Relaxed surfaces of Ti12Li8FB32 (P-6m2)

Miller indices refer to the conventional cell with roughly a = 6.0 Å, c = 15.6 Å. A slab's termination, or an adsorbate's site, needn't be the most stable one. Unless it was free, the lattice is the bulk crystal's, which may come from another functional.

A (10-13) slab (96 B, 3 F, 24 Li and 36 Ti atoms), relaxed in r2SCAN with the first 62 atoms held:
159
Lattice="6.0482 0 0 3.0241 22.1674 0 0 0 26.1303" pbc="T T F"
B 3.024 1.432 11.045
B 6.048 1.461 11.07
B 4.532 15.049 11.113
B 7.564 15.049 11.113
Li 6.048 21.21 11.307
Li 3.024 21.393 11.303
F 6.048 19.018 11.391
B 1.512 5.561 11.481
B 4.536 5.561 11.481
Ti 1.516 3.187 11.574
Ti 4.532 3.187 11.574
B 1.516 0.823 11.667
B 4.532 0.823 11.667
B 3.024 9.689 11.917
B 6.048 9.689 11.917
Ti 3.024 7.316 12.007
Ti 6.048 7.316 12.007
B 3.024 4.942 12.096
B 6.048 4.943 12.098
B 4.534 13.79 12.327
B 7.562 13.79 12.327
Ti 4.54 11.441 12.443
Ti 7.557 11.441 12.443
B 1.512 9.071 12.534
B 4.536 9.071 12.534
Li 6.048 15.405 12.711
B 3.024 13.141 12.911
Li 3.024 15.4 12.894
B 4.538 21.769 12.92
B 7.558 21.769 12.92
B 6.048 13.188 12.964
Li 4.651 19.495 13.014
Li 7.446 19.495 13.014
B 3.024 3.704 13.328
B 6.048 3.704 13.328
Ti 3.024 1.335 13.417
Ti 6.048 1.329 13.416
B 3.024 21.129 13.519
B 6.048 21.182 13.566
B 1.512 7.833 13.765
B 4.536 7.833 13.765
B 1.512 3.085 13.944
B 4.536 3.085 13.944
Ti 1.512 5.459 13.854
Ti 4.536 5.459 13.854
B 3.024 11.936 14.172
B 6.048 11.962 14.201
Ti 3.024 9.589 14.292
Ti 6.048 9.589 14.285
B 3.024 7.215 14.381
B 6.048 7.213 14.379
Li 4.421 13.684 14.601
Li 7.675 13.684 14.601
B 3.024 19.886 14.739
B 4.54 11.336 14.807
B 7.557 11.336 14.807
B 6.048 19.915 14.765
Li 3.024 17.498 15.002
Li 6.048 17.68 14.997
F 3.024 15.305 15.086
B 1.512 1.848 15.176
B 4.536 1.848 15.176
Li 3.024 3.046 7.548
B 3.024 5.331 7.52
B 6.048 5.331 7.52
Li 6.048 3.045 7.55
Ti 1.512 6.909 7.899
Ti 4.537 6.909 7.899
B 1.512 9.367 7.89
B 4.536 9.367 7.89
B 1.512 4.645 7.976
B 4.536 4.645 7.976
B 3.024 8.701 8.311
B 6.048 8.701 8.31
Ti 3.024 10.984 8.342
Ti 6.048 10.987 8.343
B 6.048 13.443 8.322
B 3.024 13.454 8.318
B 4.535 12.785 8.731
B 7.561 12.785 8.731
Li 3.024 19.04 8.669
Ti 4.543 15.062 8.774
Ti 7.554 15.062 8.774
B 4.548 17.393 8.817
B 7.549 17.393 8.817
B 6.048 16.83 9.068
B 3.024 16.886 9.069
B 1.512 3.316 9.177
B 4.536 3.316 9.177
Li 1.505 1.039 9.423
Li 4.543 1.039 9.423
Li 6.048 19.03 9.421
B 3.024 7.434 9.617
B 6.048 7.433 9.617
B 3.024 2.684 9.8
B 6.048 2.692 9.806
Ti 3.024 5.05 9.762
Ti 6.048 5.051 9.762
B 4.536 11.527 10.035
B 7.561 11.527 10.035
B 1.512 6.81 10.24
B 4.536 6.81 10.24
Ti 1.512 9.169 10.196
Ti 4.536 9.169 10.196
B 3.024 15.636 10.446
B 6.048 15.592 10.438
Ti 3.024 13.266 10.618
Ti 6.048 13.259 10.63
B 3.024 10.917 10.667
B 6.048 10.919 10.669
Li 4.661 17.395 11.017
Li 7.436 17.395 11.017
Ti 4.532 21.684 15.242
Ti 7.564 21.684 15.242
B 4.531 19.332 15.421
B 7.566 19.332 15.421
B 3.024 5.965 15.622
B 6.048 5.965 15.619
Ti 3.024 3.609 15.665
Ti 6.048 3.608 15.662
B 3.024 1.253 15.822
B 6.048 1.252 15.822
B 1.511 10.068 16.034
B 4.537 10.068 16.034
Ti 1.515 7.723 16.097
Ti 4.533 7.723 16.097
B 1.513 5.345 16.247
B 4.535 5.345 16.247
Li 3.024 11.664 16.415
B 6.048 9.391 16.594
Li 4.413 15.903 16.559
Li 7.683 15.903 16.559
B 3.024 9.475 16.704
Li 6.048 11.658 16.76
B 4.536 18.093 16.841
B 7.56 18.093 16.841
B 0 0.004 17.131
B 3.024 0 17.126
B 6.048 17.522 17.082
B 3.024 17.635 17.138
Ti 3.024 19.917 17.103
Ti 6.048 19.884 17.094
Ti 1.514 1.799 17.515
Ti 4.534 1.799 17.515
B 1.513 4.081 17.55
B 4.536 4.081 17.55
B 4.539 21.512 17.543
B 7.558 21.512 17.543
B 6.048 8.124 17.837
B 3.024 8.168 17.899
B 3.024 3.416 17.972
B 6.048 3.417 17.97
Ti 3.024 5.891 17.974
Ti 6.048 5.883 17.964
B 1.51 7.473 18.337
B 4.539 7.473 18.337
Li 4.731 9.98 18.393
Li 7.365 9.98 18.393
F 6.048 11.321 18.611

A (11-21) slab (128 B, 4 F, 32 Li and 48 Ti atoms), relaxed in r2SCAN with the first 83 atoms held:
212
Lattice="10.4758 0 0 5.2379 15.9254 0 0 0 27.3835" pbc="T T F"
F 8.73 7.101 11.409
Ti 7.857 15.064 11.408
Ti 13.094 15.064 11.409
B 0.873 0.721 11.715
B 4.365 0.72 11.715
B 6.111 0.721 11.714
B 9.603 0.72 11.714
Li 10.343 8.561 11.691
Li 5.238 8.684 11.715
Ti 2.617 2.299 12.016
Ti 7.855 2.298 12.023
B 3.488 10.044 11.978
B 12.222 10.032 11.976
B 6.986 10.071 11.983
B 8.73 10.113 11.991
B 4.364 3.845 12.321
B 9.602 3.845 12.317
B 6.113 3.871 12.328
B 11.351 3.872 12.32
Ti 5.238 11.612 12.281
Ti 10.48 11.617 12.282
Li 7.923 5.376 12.498
B 6.984 13.196 12.587
B 8.73 13.197 12.588
B 12.222 13.195 12.587
B 13.968 13.195 12.587
Li 2.685 5.333 12.723
Ti 5.238 14.777 12.893
Ti 10.476 14.777 12.893
Li 7.923 8.296 13.063
B 1.746 0.433 13.199
B 3.492 0.432 13.199
B 6.984 0.433 13.199
B 8.73 0.434 13.199
Li 13.161 8.252 13.288
Ti 5.242 2.011 13.504
Ti 10.476 2.016 13.505
B 4.364 9.783 13.469
B 6.113 9.756 13.466
B 9.602 9.784 13.465
B 11.351 9.757 13.459
B 3.492 3.515 13.795
B 1.748 3.558 13.803
B 6.984 3.596 13.811
B 8.726 3.585 13.809
Ti 7.855 11.329 13.77
Ti 13.093 11.331 13.763
Li 10.476 4.944 14.071
Li 5.105 5.067 14.095
B 4.365 12.908 14.072
B 6.111 12.908 14.071
B 9.603 12.909 14.072
B 11.349 12.908 14.072
F 3.492 6.527 14.378
Ti 7.857 14.49 14.378
Ti 13.094 14.49 14.377
B 0.873 0.146 14.683
B 4.365 0.146 14.683
B 6.111 0.146 14.684
B 9.603 0.146 14.684
Li 5.105 7.987 14.66
Li 10.476 8.11 14.684
B 6.984 9.458 14.945
B 8.726 9.47 14.947
Ti 2.617 1.724 14.993
Ti 7.855 1.725 14.985
B 3.492 9.539 14.96
B 12.224 9.496 14.952
B 4.364 3.271 15.286
B 6.113 3.298 15.29
B 9.602 3.27 15.29
B 11.351 3.297 15.297
Ti 5.242 11.043 15.251
Ti 10.476 11.038 15.25
Li 2.685 4.802 15.467
B 6.984 12.621 15.556
B 8.73 12.621 15.556
B 12.222 12.621 15.556
B 13.968 12.622 15.557
Li 7.923 4.758 15.693
Ti 5.238 14.203 15.862
Ti 10.476 14.203 15.862
Li 2.685 7.722 16.032
Li 13.083 9.193 7.461
B 4.423 10.88 7.636
B 11.3 10.897 7.631
B 5.96 10.84 7.71
B 9.763 10.84 7.713
Ti 13.095 12.545 7.833
Ti 7.857 12.59 7.869
B 9.623 14.074 8.15
B 6.091 14.074 8.151
B 11.323 14.087 8.157
B 14.865 14.086 8.154
Ti 13.096 15.643 8.421
Ti 7.859 15.652 8.425
F 2.546 7.697 8.674
B 0.852 1.286 8.763
B 4.389 1.298 8.766
B 6.086 1.283 8.765
B 9.626 1.284 8.761
Li 5.2 9.111 8.771
Li 10.544 9.12 8.766
Ti 2.624 2.776 9.032
Ti 7.86 2.768 9.025
B 7.004 10.638 8.952
B 8.72 10.638 8.954
B 12.224 10.704 9.001
B 13.964 10.699 8.998
Li 2.606 5.94 9.187
Ti 5.235 12.248 9.33
Ti 10.481 12.251 9.333
B 4.457 4.428 9.445
B 9.677 4.391 9.448
B 6.014 4.461 9.479
B 11.223 4.452 9.498
B 6.986 13.793 9.604
B 8.729 13.792 9.604
B 12.225 13.793 9.599
B 13.965 13.791 9.598
Li 7.959 5.875 9.745
Ti 5.239 15.363 9.897
Ti 10.475 15.365 9.899
Li 13.09 8.859 10.104
B 1.75 1.005 10.213
B 3.491 1.005 10.215
B 6.986 1.001 10.213
B 8.728 0.998 10.213
Li 7.921 8.869 10.315
Ti 10.479 2.542 10.543
B 6.11 10.33 10.481
B 11.343 10.343 10.5
B 4.369 10.35 10.494
B 9.613 10.351 10.488
Ti 5.239 2.557 10.55
B 6.998 4.132 10.794
B 8.718 4.074 10.79
B 1.761 4.189 10.794
B 3.475 4.171 10.793
Ti 7.856 11.913 10.771
Ti 13.095 11.915 10.785
B 6.116 13.496 11.106
B 9.598 13.497 11.106
B 11.355 13.497 11.103
B 14.836 13.497 11.103
Li 5.226 5.545 11.175
Li 10.319 5.653 11.187
Li 7.86 7.789 16.108
B 6.982 15.769 16.167
B 8.735 15.771 16.169
B 12.219 15.769 16.168
B 13.972 15.767 16.167
Ti 5.242 1.433 16.493
Ti 10.481 1.418 16.489
B 4.385 9.211 16.476
B 6.105 9.204 16.466
B 9.61 9.217 16.459
B 11.333 9.182 16.471
Ti 7.85 10.773 16.715
Ti 13.095 10.791 16.727
B 1.751 3.007 16.79
B 3.485 3 16.783
B 7.005 2.984 16.792
B 8.733 2.95 16.785
Li 5.262 4.363 17.08
B 4.369 12.333 17.059
B 6.11 12.336 17.057
B 9.603 12.33 17.057
B 11.344 12.328 17.06
Li 10.368 4.501 17.215
Ti 7.859 13.901 17.366
Ti 13.095 13.899 17.368
B 6.111 15.466 17.666
B 9.608 15.466 17.666
B 11.347 15.464 17.666
B 14.844 15.464 17.665
Li 10.423 7.487 17.818
B 3.403 8.912 17.816
B 12.32 8.893 17.796
Ti 2.625 1.105 17.932
Ti 7.857 1.093 17.937
Li 5.24 7.631 17.851
B 7.076 8.895 17.86
B 8.673 9.002 17.874
Ti 10.457 10.526 18.237
Ti 5.253 10.555 18.244
B 9.623 2.63 18.306
B 4.384 2.68 18.312
B 6.11 2.68 18.316
B 11.341 2.678 18.314
F 9.402 5.889 18.373
Li 2.638 4.149 18.516
Li 8.014 4.233 18.501
B 8.702 12.038 18.505
B 13.943 12.046 18.506
B 7.009 12.053 18.504
B 12.25 12.051 18.504
Ti 5.241 13.61 18.843
Ti 10.474 13.606 18.843
Li 8.229 7.164 19.026
B 7.013 15.182 19.113
B 8.707 15.193 19.117
B 12.249 15.181 19.115
B 13.947 15.181 19.118
Ti 5.24 0.728 19.427
Ti 10.478 0.717 19.433
B 7.104 2.451 19.648
B 1.853 2.429 19.653
B 3.412 2.409 19.668
B 8.658 2.396 19.665
Li 5.246 3.591 20.223
Li 10.471 3.591 20.209

A (11-20) slab (128 B, 4 F, 32 Li and 48 Ti atoms), relaxed in r2SCAN with the first 106 atoms held:
212
Lattice="10.4758 0 0 0 15.6356 0 0 0 25.3991" pbc="T T F"
Li 7.923 6.331 10.374
Li 7.923 9.305 10.374
Ti 2.619 0 10.488
Ti 7.857 0 10.489
B 0.873 1.611 10.489
B 4.365 1.611 10.489
B 6.111 1.611 10.489
B 9.603 1.611 10.488
Ti 2.617 3.218 10.485
Ti 7.855 3.218 10.493
B 0.875 4.821 10.485
B 4.364 4.794 10.491
B 6.113 4.821 10.493
B 9.602 4.794 10.487
B 0.875 10.815 10.485
B 4.364 10.842 10.491
B 6.113 10.815 10.493
B 9.602 10.842 10.487
Ti 2.617 12.417 10.485
Ti 7.855 12.417 10.493
B 0.873 14.024 10.489
B 4.365 14.025 10.489
B 6.111 14.024 10.489
B 9.603 14.025 10.488
Li 2.685 6.331 10.604
Li 2.685 9.305 10.604
Ti 0 0 12.001
Ti 5.238 0 12.001
B 1.746 1.611 12.001
B 3.492 1.609 12.001
B 6.984 1.611 12.001
B 8.73 1.611 12.001
Ti 0 3.224 12.001
Ti 5.242 3.218 12.001
B 1.748 4.794 12.001
B 3.492 4.75 12.001
B 6.984 4.832 12.001
B 8.726 4.821 12.001
Li 0 6.205 12.001
Li 5.105 6.331 12.001
F 3.492 7.818 12.001
Li 5.105 9.305 12.001
Li 0 9.43 12.001
B 1.748 10.842 12.001
B 6.984 10.803 12.001
B 8.726 10.815 12.001
B 3.492 10.885 12.001
Ti 0 12.412 12.001
Ti 5.242 12.417 12.001
B 1.746 14.025 12.001
B 3.492 14.026 12.001
B 6.984 14.025 12.001
B 8.73 14.024 12.001
Li 2.685 6.331 13.398
Li 2.685 9.305 13.398
Ti 2.619 0 13.513
Ti 7.857 0 13.513
B 0.873 1.611 13.513
B 4.365 1.611 13.513
B 6.111 1.611 13.513
B 9.603 1.611 13.513
Ti 2.617 3.218 13.517
Ti 7.855 3.218 13.509
B 0.875 4.821 13.517
B 4.364 4.794 13.511
B 6.113 4.821 13.509
B 9.602 4.794 13.515
B 0.875 10.815 13.517
B 4.364 10.842 13.511
B 6.113 10.815 13.509
B 9.602 10.842 13.515
Ti 2.617 12.417 13.517
Ti 7.855 12.417 13.509
B 0.873 14.024 13.513
B 4.365 14.025 13.513
B 6.111 14.024 13.513
B 9.603 14.025 13.513
Li 7.923 6.331 13.628
Li 7.923 9.305 13.628
Ti 0 0 15.025
Ti 5.238 0 15.025
B 1.746 1.611 15.025
B 3.492 1.611 15.025
B 6.984 1.611 15.025
B 8.73 1.609 15.025
Ti 0.004 3.218 15.025
Ti 5.238 3.224 15.025
B 1.746 4.832 15.025
B 3.488 4.821 15.025
B 6.986 4.794 15.025
B 8.73 4.75 15.025
Li 5.238 6.205 15.025
Li 10.343 6.331 15.025
F 8.73 7.818 15.025
Li 10.343 9.305 15.025
Li 5.238 9.43 15.025
B 1.746 10.803 15.025
B 3.488 10.815 15.025
B 6.986 10.842 15.025
B 8.73 10.885 15.025
Ti 0.004 12.417 15.025
Ti 5.238 12.412 15.025
B 1.746 14.025 15.025
B 3.492 14.024 15.025
B 6.984 14.025 15.025
B 8.73 14.026 15.025
Li 2.621 6.017 7.216
Li 2.621 9.619 7.216
Ti 2.619 0 7.451
Ti 7.856 0 7.454
B 0.845 1.597 7.485
B 4.392 1.6 7.485
B 6.089 1.592 7.488
B 9.622 1.589 7.485
Ti 2.615 3.111 7.458
Ti 7.855 3.087 7.463
B 0.796 4.786 7.54
B 4.452 4.787 7.547
B 0.796 10.85 7.54
B 4.452 10.849 7.547
Ti 2.615 12.525 7.458
Ti 7.855 12.549 7.463
B 0.845 14.039 7.485
B 4.392 14.036 7.485
B 6.089 14.044 7.488
B 9.622 14.047 7.485
B 6.008 4.808 7.596
B 9.719 4.823 7.605
Li 7.862 6.358 7.646
Li 7.862 9.278 7.646
B 6.008 10.827 7.596
B 9.719 10.813 7.605
B 8.722 4.744 8.93
B 1.761 4.795 8.941
B 3.481 4.797 8.939
B 6.996 4.75 8.934
F 7.868 7.818 8.881
B 1.761 10.841 8.941
B 3.481 10.838 8.939
B 6.996 10.885 8.934
B 8.722 10.892 8.93
Ti 0 0 8.957
Ti 5.238 0 8.956
B 1.748 1.596 8.961
B 3.489 1.598 8.961
B 6.986 1.594 8.966
B 8.728 1.594 8.965
Ti 0.006 3.173 8.997
Ti 5.236 3.173 9
Li 5.235 6.228 9.019
Li 0.024 6.253 9.036
Li 0.024 9.382 9.036
Li 5.235 9.408 9.019
Ti 0.006 12.462 8.997
Ti 5.236 12.463 9
B 1.748 14.039 8.961
B 3.489 14.038 8.961
B 6.986 14.042 8.966
B 8.728 14.041 8.965
Li 7.967 6.353 16.353
Li 7.967 9.283 16.353
B 4.366 1.594 16.55
B 9.603 1.599 16.549
Ti 2.612 3.169 16.508
Ti 7.856 3.18 16.525
Ti 2.612 12.467 16.508
Ti 7.856 12.455 16.525
B 4.366 14.042 16.55
B 9.603 14.037 16.549
Ti 2.619 0 16.555
Ti 7.855 0 16.562
B 0.868 1.596 16.552
B 6.107 1.599 16.55
B 4.374 4.735 16.57
B 0.865 4.822 16.581
B 6.092 4.811 16.581
B 9.617 4.787 16.575
Li 2.779 6.366 16.59
Li 2.779 9.269 16.59
B 0.865 10.813 16.581
B 6.092 10.825 16.581
B 9.617 10.848 16.575
B 4.374 10.9 16.57
B 0.868 14.04 16.552
B 6.107 14.037 16.55
F 4.133 7.818 17.148
B 1.861 4.805 17.939
B 7.112 4.908 17.875
B 7.112 10.728 17.875
B 1.861 10.831 17.939
B 1.77 1.59 18.027
B 3.468 1.603 18.028
B 7.006 1.589 18.028
B 8.703 1.608 18.028
Ti 5.227 3.099 18.049
B 3.411 4.715 17.953
B 8.659 4.819 17.972
Li 5.043 6.339 17.982
Li 5.043 9.297 17.982
B 8.659 10.817 17.972
B 3.411 10.921 17.953
Ti 5.227 12.537 18.049
B 1.77 14.046 18.027
B 3.468 14.033 18.028
B 7.006 14.046 18.028
B 8.703 14.028 18.028
Ti 5.235 0 18.061
Ti 10.47 0 18.058
Ti 10.469 3.099 18.054
Ti 10.469 12.537 18.054
Li 0.016 5.986 18.334
Li 0.016 9.65 18.334

A (20-23) slab (160 B, 5 F, 40 Li and 60 Ti atoms), relaxed in r2SCAN with the first 110 atoms held:
265
Lattice="6.0482 0 0 3.0241 34.9972 0 0 0 27.733" pbc="T T F"
B 1.512 15.803 11.528
B 4.536 15.803 11.528
B 3.024 33.3 11.527
B 6.048 33.301 11.527
B 1.512 12.14 11.641
B 4.536 12.14 11.641
Ti 3.024 13.971 11.584
Ti 6.048 13.971 11.584
B 3.024 29.639 11.641
B 6.048 29.638 11.641
Ti 4.537 31.469 11.584
Ti 7.56 31.469 11.584
Li 3.024 3.193 12.03
Li 4.651 20.833 12.027
Li 7.446 20.833 12.027
F 6.048 22.524 11.974
B 1.51 1.539 12.177
B 4.538 1.539 12.177
Li 6.048 3.246 12.205
B 6.048 19.039 12.174
B 3.024 19.073 12.194
B 3.024 11.749 12.422
B 6.048 11.747 12.42
B 4.536 29.246 12.421
B 7.561 29.246 12.421
B 3.024 8.121 12.55
B 6.048 8.085 12.535
Ti 1.508 9.918 12.481
Ti 4.54 9.918 12.481
Ti 3.024 27.413 12.477
Ti 6.048 27.42 12.475
B 4.538 25.618 12.553
B 7.558 25.618 12.553
B 6.048 1.109 12.937
B 3.024 1.17 12.972
Ti 3.024 16.849 13.025
Ti 6.048 16.851 13.032
B 4.532 18.671 12.967
B 7.564 18.671 12.967
Ti 4.54 34.344 13.031
Ti 7.557 34.344 13.031
B 1.512 15.018 13.088
B 4.536 15.018 13.088
B 3.024 32.517 13.087
B 6.048 32.517 13.087
B 1.508 7.705 13.318
B 4.54 7.705 13.318
B 3.024 25.2 13.324
Li 4.651 23.491 13.363
Li 7.446 23.491 13.363
B 6.048 25.265 13.351
Li 6.048 5.903 13.54
Li 3.024 6.074 13.478
Ti 1.512 12.795 13.924
Ti 4.537 12.795 13.924
B 3.024 14.625 13.867
B 6.048 14.627 13.867
Ti 3.024 30.294 13.924
Ti 6.048 30.294 13.924
B 4.536 32.125 13.868
B 7.561 32.125 13.868
B 3.024 10.964 13.981
B 6.048 10.964 13.981
B 4.536 28.463 13.981
B 7.56 28.463 13.981
F 6.048 3.85 14.314
Li 1.397 2.159 14.368
Li 4.651 2.159 14.368
Li 6.048 19.516 14.37
B 3.024 0.398 14.534
B 6.048 0.365 14.514
B 4.534 17.862 14.518
B 7.562 17.862 14.518
Li 3.024 19.568 14.545
Ti 3.024 8.739 14.817
Ti 6.048 8.745 14.815
B 1.512 10.571 14.761
B 4.536 10.571 14.761
Ti 4.532 26.241 14.821
Ti 7.564 26.241 14.821
B 3.024 28.07 14.761
B 6.048 28.072 14.762
B 1.51 6.943 14.893
B 4.538 6.943 14.893
B 3.024 24.408 14.875
B 6.048 24.444 14.89
B 1.516 -0.003 15.307
B 4.532 -0.003 15.307
B 3.024 17.432 15.277
B 6.048 17.493 15.313
B 3.024 13.842 15.427
B 6.048 13.842 15.428
Ti 1.508 15.67 15.371
Ti 4.54 15.67 15.371
B 4.536 31.341 15.428
B 7.56 31.341 15.428
Ti 3.024 33.174 15.372
Ti 6.048 33.171 15.365
Li 1.397 4.816 15.703
Li 4.651 4.816 15.703
B 3.024 6.526 15.664
B 6.048 6.591 15.692
B 4.532 24.027 15.658
B 7.564 24.027 15.658
Li 6.048 22.397 15.818
Li 3.024 22.225 15.88
B 1.512 13.451 16.208
B 4.536 13.451 16.208
B 3.024 30.95 16.208
B 6.048 30.948 16.207
Li 6.048 4.962 6.599
B 1.529 3.766 7.603
B 4.519 3.766 7.603
Li 3.024 5.45 7.598
B 3.024 21.25 7.735
B 6.048 21.314 7.855
B 6.048 3.371 8.047
B 3.024 3.315 8.073
B 3.024 10.073 8.093
B 6.048 10.15 8.081
B 4.529 21.022 8.174
B 7.568 21.022 8.174
Ti 1.521 1.589 8.389
Ti 4.527 1.589 8.389
Ti 6.048 19.039 8.376
Ti 3.024 19.052 8.402
B 1.508 9.946 8.522
B 4.54 9.946 8.522
B 1.513 17.395 8.475
B 4.535 17.395 8.475
B 3.024 34.908 8.474
B 6.048 34.904 8.483
Li 6.048 8.147 8.852
Li 3.024 7.98 8.977
B 3.024 16.918 9.082
B 6.048 16.92 9.083
B 4.534 34.419 9.076
B 7.563 34.419 9.076
Ti 1.514 15.098 9.294
Ti 4.534 15.098 9.294
Ti 3.024 32.598 9.287
Ti 6.048 32.6 9.288
F 3.024 6.133 9.396
B 3.024 13.409 9.363
B 6.048 13.41 9.362
B 4.536 30.912 9.357
B 7.56 30.912 9.357
Li 1.628 4.492 9.688
Li 4.42 4.492 9.688
B 3.024 2.606 9.794
B 6.048 2.652 9.771
B 4.54 20.172 9.806
B 7.556 20.172 9.806
Li 3.024 21.899 9.755
B 1.512 12.931 10.003
B 4.536 12.931 10.003
B 3.024 30.415 9.976
B 6.048 30.416 9.973
Li 6.048 21.948 10.077
B 1.514 9.244 10.199
B 4.534 9.244 10.199
Ti 3.024 11.12 10.159
Ti 6.048 11.11 10.164
Ti 4.537 28.588 10.16
Ti 7.559 28.588 10.16
B 6.048 26.947 10.285
B 3.024 26.953 10.286
B 1.508 2.314 10.598
B 4.54 2.314 10.598
B 3.024 19.831 10.618
B 6.048 19.756 10.574
Ti 3.024 0.481 10.736
Ti 6.048 0.486 10.723
B 3.024 16.166 10.73
B 6.048 16.163 10.726
Ti 4.531 17.998 10.728
Ti 7.565 17.998 10.728
B 4.536 33.657 10.723
B 7.561 33.657 10.723
B 4.54 26.45 10.949
B 7.557 26.45 10.949
B 3.024 8.917 11
B 6.048 8.863 10.975
Li 1.563 7.174 11.126
Li 4.485 7.174 11.126
Li 3.024 24.832 11.102
Li 6.048 24.708 11.171
Ti 3.024 11.62 16.222
Ti 6.048 11.622 16.225
Ti 4.537 29.124 16.227
Ti 7.559 29.124 16.227
B 1.512 9.807 16.335
B 4.537 9.807 16.335
B 3.024 27.304 16.331
B 6.048 27.302 16.331
Li 3.024 0.872 16.712
Li 6.048 0.855 16.762
Li 1.652 18.409 16.845
Li 4.396 18.409 16.845
B 3.024 16.594 16.874
B 6.048 16.653 16.906
B 4.537 34.167 16.892
B 7.559 34.167 16.892
Ti 1.517 7.611 17.127
Ti 4.531 7.611 17.127
B 3.024 9.433 17.129
B 6.048 9.432 17.129
Ti 3.024 25.097 17.105
Ti 6.048 25.082 17.112
B 4.537 26.929 17.122
B 7.559 26.929 17.122
B 3.024 5.789 17.231
B 6.048 5.792 17.237
B 4.535 23.273 17.267
B 7.562 23.273 17.267
B 1.513 16.131 17.557
B 4.535 16.131 17.557
F 3.024 19.887 17.622
B 3.024 33.707 17.626
B 6.048 33.675 17.573
Ti 3.024 14.496 17.69
Ti 6.048 14.502 17.688
Ti 4.536 31.989 17.667
Ti 7.56 31.989 17.667
B 3.024 30.164 17.847
B 6.048 30.168 17.85
Li 3.024 3.688 17.914
B 1.512 12.665 17.862
B 4.537 12.665 17.862
Li 6.048 3.646 18
B 1.513 5.427 18.019
B 4.535 5.427 18.019
B 3.024 23.048 18.088
B 6.048 22.957 18.081
Li 4.326 21.152 18.207
Li 7.771 21.152 18.207
B 3.024 12.168 18.472
B 6.048 12.171 18.474
B 4.536 29.676 18.468
B 7.56 29.676 18.468
Ti 1.51 10.487 18.562
Ti 4.538 10.487 18.562
Ti 3.024 27.984 18.558
Ti 6.048 27.983 18.557
B 6.048 8.647 18.766
B 3.024 8.653 18.774
B 4.535 26.154 18.754
B 7.562 26.154 18.754
Li 4.735 34.746 19.127
Li 7.362 34.746 19.127
Ti 3.024 6.494 19.443
Ti 6.048 6.454 19.446
B 1.509 8.152 19.371
B 4.539 8.152 19.371
Ti 4.539 24.012 19.414
Ti 7.557 24.012 19.414
B 3.024 25.671 19.369
B 6.048 25.655 19.366
B 1.506 4.62 19.705
B 4.542 4.62 19.705
F 3.024 0.943 19.973
B 3.024 4.27 20.04
B 6.048 4.155 20.105
Li 1.679 2.406 20.175
Li 4.369 2.406 20.175
